Relaxed surfaces of TlAlTiTa4La4O20 (P-1)

Miller indices refer to the conventional cell with roughly a = 7.7 Å, b = 7.7 Å, c = 15.7 Å, alpha = 94.7°, beta = 90.1°, gamma = 90.0°. A slab's termination, or an adsorbate's site, needn't be the most stable one. Unless it was free, the lattice is the bulk crystal's, which may come from another functional.

A (001) slab (2 Al, 8 La, 40 O, 8 Ta, 2 Ti and 2 Tl atoms), relaxed in r2SCAN:
62
Lattice="7.6948 0 0 -0.0002 7.6905 0 0 0 31.3235" pbc="T T F"
Tl 5.777 5.768 8.205
O 7.425 3.956 9.575
O 4.106 4.17 9.589
O 4.087 7.36 9.605
O 7.445 7.577 9.551
Ta 3.878 3.877 11.288
Ta 7.673 3.86 11.292
Ta 3.878 7.651 11.306
Ta 7.673 7.672 11.271
O 3.991 1.92 11.589
O 1.933 3.762 11.646
O 1.93 0.07 11.676
O 7.606 1.918 11.843
O 0.074 5.768 11.804
O 5.776 3.921 11.992
O 3.806 5.761 12.047
O 5.782 7.598 11.969
La 1.894 1.915 13.568
La 5.694 1.904 13.602
La 5.88 5.749 13.684
La 1.941 5.763 13.69
O 0.118 7.58 13.75
O 3.714 0.292 13.804
O 3.672 3.591 13.755
O 0.169 3.996 13.808
O 4.104 5.792 15.359
O 5.753 0.326 15.549
O 0.329 1.95 15.548
O 5.782 3.549 15.488
Ti 0 0.013 15.662
Al 3.847 0.013 15.662
Al 0 3.859 15.662
Ti 3.847 3.859 15.662
O 1.913 4.168 15.836
O 7.365 5.767 15.776
O 1.941 7.392 15.774
O 3.59 1.925 15.964
O 7.526 3.721 17.516
O 3.981 7.425 17.519
O 7.577 0.137 17.574
La 1.814 1.968 17.64
La 5.754 1.955 17.633
O 4.022 4.126 17.569
La 2 5.814 17.722
La 5.8 5.802 17.755
O 3.889 1.957 19.276
O 1.919 3.796 19.332
O 1.913 0.12 19.355
O 7.62 1.949 19.52
O 0.089 5.799 19.481
O 5.765 7.648 19.648
O 5.762 3.955 19.677
O 3.703 5.797 19.734
Ta 3.817 0.067 20.017
Ta 3.816 3.84 20.035
Ta 0.021 3.858 20.032
Ta 0.022 0.045 20.052
O 3.608 0.357 21.719
O 3.588 3.548 21.734
O 0.269 3.762 21.749
O 0.25 0.141 21.772
Tl 1.917 1.95 23.119
